Relaxed surfaces of Ti3Mo3B4 (Amm2)

Miller indices refer to the conventional cell with roughly a = 3.2 Å, b = 8.5 Å, c = 8.5 Å. A slab's termination, or an adsorbate's site, needn't be the most stable one. Unless it was free, the lattice is the bulk crystal's, which may come from another functional.

A (100) slab (12 B, 9 Mo and 9 Ti atoms), relaxed in RPBE with the first 14 atoms held:
30
Lattice="6.0322 0 0 -0.0566 6.032 0 0 0 22.6448" pbc="T T F"
Ti -0.051 6.026 6.089
Mo 2.994 0.873 6.222
Mo 5.131 3.03 6.222
Mo 2.063 3.933 6.219
B 4.728 1.293 7.64
B 3.394 2.614 7.648
Ti 1.044 1.975 7.665
B 0.356 4.321 7.664
Ti 4.011 4.97 7.665
B 1.658 5.636 7.664
Mo 2.994 0.901 9.278
Mo 5.103 3.029 9.278
Mo 2.098 3.897 9.278
Ti -0.053 6.028 9.278
B 4.708 1.312 10.844
Ti 1.038 1.967 10.85
B 3.404 2.604 10.855
B 0.376 4.322 10.854
Ti 4.018 4.976 10.85
B 1.657 5.616 10.854
Ti 5.994 0.038 12.426
Mo 2.967 0.864 12.469
Mo 5.139 3.057 12.469
Mo 2.136 3.86 12.464
B 4.641 1.378 13.944
B 3.416 2.592 13.886
B 0.411 4.369 13.874
B 1.611 5.58 13.874
Ti 1 1.944 14.173
Ti 4.041 5.014 14.173

A (100) slab with CO added as an adsorbate (12 B, 1 C, 9 Mo, 1 O and 9 Ti atoms), relaxed in RPBE with the first 16 atoms held:
32
Lattice="6.0322 0 0 -0.0566 6.032 0 0 0 22.6448" pbc="T T F"
Ti 1.004 1.953 5.961
Ti 4.032 5.01 5.961
B 4.638 1.381 6.189
B 3.415 2.593 6.243
B 0.411 4.371 6.258
B 1.609 5.58 6.258
Ti 5.994 0.038 7.701
Mo 2.966 0.868 7.665
Mo 5.136 3.058 7.665
Mo 2.136 3.86 7.672
B 4.712 1.308 9.278
Ti 1.032 1.962 9.278
B 3.392 2.616 9.278
B 0.367 4.318 9.278
Ti 4.023 4.982 9.278
B 1.662 5.624 9.278
Mo 2.998 0.902 10.846
Mo 5.112 3.026 10.851
Mo 2.078 3.906 10.851
Ti -0.041 6.026 10.881
Ti 4.027 4.986 12.376
B 4.731 1.314 12.503
Ti 1.035 1.955 12.493
B 3.39 2.626 12.473
B 0.372 4.305 12.487
B 1.651 5.633 12.507
Mo 3.052 0.828 13.932
Mo 2.173 3.93 13.911
Mo 5.068 3.124 13.95
Ti 5.923 5.983 14.113
C 3.908 4.992 14.664
O 5.002 4.751 15.483

A (100) slab with CO added as an adsorbate (12 B, 1 C, 9 Mo, 1 O and 9 Ti atoms), relaxed in RPBE with the first 16 atoms held:
32
Lattice="6.0322 0 0 -0.0566 6.032 0 0 0 22.6448" pbc="T T F"
Ti 1.004 1.953 5.961
Ti 4.032 5.01 5.961
B 4.638 1.381 6.189
B 3.415 2.593 6.243
B 0.411 4.371 6.258
B 1.609 5.58 6.258
Ti 5.994 0.038 7.701
Mo 2.966 0.868 7.665
Mo 5.136 3.058 7.665
Mo 2.136 3.86 7.672
B 4.712 1.308 9.278
Ti 1.032 1.962 9.278
B 3.392 2.616 9.278
B 0.367 4.318 9.278
Ti 4.023 4.982 9.278
B 1.662 5.624 9.278
Mo 2.998 0.897 10.852
Mo 5.1 3.02 10.85
Mo 2.093 3.917 10.853
Ti 5.972 6.019 10.869
Ti 1.034 1.962 12.376
B 4.697 1.265 12.521
B 3.408 2.626 12.488
B 0.366 4.325 12.492
Ti 4.02 4.97 12.493
B 1.67 5.64 12.462
Mo 5.227 2.955 13.932
Mo 2.047 3.866 13.939
Mo 2.881 0.961 13.952
Ti 0.014 0.048 14.06
C 0.974 1.924 14.721
O 2.015 2.328 15.511
